Relaxed structures from a DFT study of a single Co adatom on monolayer h-BN

They can include metastable forms and reference structures, such as a clean host or a free molecule. Learned potentials proposed many of the starting structures, and made any amorphous part.

A clean slab (25 B and 25 N atoms), relaxed in r2SCAN+rVV10:
50
Lattice="12.4975 0 0 6.2488 10.8232 0 0 0 15.5" pbc="T T F"
B 0 0 2
B 2.499 0 2
B 4.999 0 2
B 7.498 0 2
B 9.998 0 2
N 1.25 0.722 2
N 3.749 0.722 2
N 6.249 0.722 2
N 8.748 0.722 2
N 11.248 0.722 2
B 1.25 2.165 2
B 3.749 2.165 2
B 6.249 2.165 2
B 8.748 2.165 2
B 11.248 2.165 2
N 2.499 2.886 2
N 4.999 2.886 2
N 7.498 2.886 2
N 9.998 2.886 2
N 12.498 2.886 2
B 2.499 4.329 2
B 4.999 4.329 2
B 7.498 4.329 2
B 9.998 4.329 2
B 12.498 4.329 2
N 3.749 5.051 2
N 6.249 5.051 2
N 8.748 5.051 2
N 11.248 5.051 2
N 13.747 5.051 2
B 3.749 6.494 2
B 6.249 6.494 2
B 8.748 6.494 2
B 11.248 6.494 2
B 13.747 6.494 2
N 4.999 7.215 2
N 7.498 7.215 2
N 9.998 7.215 2
N 12.498 7.215 2
N 14.997 7.215 2
B 4.999 8.659 2
B 7.498 8.659 2
B 9.998 8.659 2
B 12.498 8.659 2
B 14.997 8.659 2
N 6.249 9.38 2
N 8.748 9.38 2
N 11.248 9.38 2
N 13.747 9.38 2
N 16.247 9.38 2

A clean slab (25 B and 25 N atoms), relaxed in rev-vdW-DF2:
50
Lattice="12.5465 0 0 6.2732 10.8656 0 0 0 15.5608" pbc="T T F"
B 0 0 2.008
B 2.509 0 2.008
B 5.019 0 2.008
B 7.528 0 2.008
B 10.037 0 2.008
N 1.255 0.724 2.008
N 3.764 0.724 2.008
N 6.273 0.724 2.008
N 8.783 0.724 2.008
N 11.292 0.724 2.008
B 1.255 2.173 2.008
B 3.764 2.173 2.008
B 6.273 2.173 2.008
B 8.783 2.173 2.008
B 11.292 2.173 2.008
N 2.509 2.897 2.008
N 5.019 2.897 2.008
N 7.528 2.897 2.008
N 10.037 2.897 2.008
N 12.546 2.897 2.008
B 2.509 4.346 2.008
B 5.019 4.346 2.008
B 7.528 4.346 2.008
B 10.037 4.346 2.008
B 12.547 4.346 2.008
N 3.764 5.071 2.008
N 6.273 5.071 2.008
N 8.783 5.071 2.008
N 11.292 5.071 2.008
N 13.801 5.071 2.008
B 3.764 6.519 2.008
B 6.273 6.519 2.008
B 8.783 6.519 2.008
B 11.292 6.519 2.008
B 13.801 6.519 2.008
N 5.019 7.244 2.008
N 7.528 7.244 2.008
N 10.037 7.244 2.008
N 12.546 7.244 2.008
N 15.056 7.244 2.008
B 5.019 8.693 2.008
B 7.528 8.693 2.008
B 10.037 8.693 2.008
B 12.546 8.693 2.008
B 15.056 8.693 2.008
N 6.273 9.417 2.008
N 8.783 9.417 2.008
N 11.292 9.417 2.008
N 13.801 9.417 2.008
N 16.31 9.417 2.008

A clean slab (25 B and 25 N atoms), relaxed in PBEsol:
50
Lattice="12.5185 0 0 6.2592 10.8413 0 0 0 15.526" pbc="T T F"
B 0 0 2.003
B 2.504 0 2.003
B 5.007 0 2.003
B 7.511 0 2.003
B 10.015 0 2.003
N 1.252 0.723 2.003
N 3.756 0.723 2.003
N 6.259 0.723 2.003
N 8.763 0.723 2.003
N 11.267 0.723 2.003
B 1.252 2.168 2.003
B 3.756 2.168 2.003
B 6.259 2.168 2.003
B 8.763 2.168 2.003
B 11.267 2.168 2.003
N 2.504 2.891 2.003
N 5.007 2.891 2.003
N 7.511 2.891 2.003
N 10.015 2.891 2.003
N 12.518 2.891 2.003
B 2.504 4.337 2.003
B 5.007 4.337 2.003
B 7.511 4.337 2.003
B 10.015 4.337 2.003
B 12.518 4.337 2.003
N 3.756 5.059 2.003
N 6.259 5.059 2.003
N 8.763 5.059 2.003
N 11.267 5.059 2.003
N 13.77 5.059 2.003
B 3.756 6.505 2.003
B 6.259 6.505 2.003
B 8.763 6.505 2.003
B 11.267 6.505 2.003
B 13.77 6.505 2.003
N 5.007 7.228 2.003
N 7.511 7.228 2.003
N 10.015 7.228 2.003
N 12.518 7.228 2.003
N 15.022 7.228 2.003
B 5.007 8.673 2.003
B 7.511 8.673 2.003
B 10.015 8.673 2.003
B 12.518 8.673 2.003
B 15.022 8.673 2.003
N 6.259 9.396 2.003
N 8.763 9.396 2.003
N 11.267 9.396 2.003
N 13.77 9.396 2.003
N 16.274 9.396 2.003
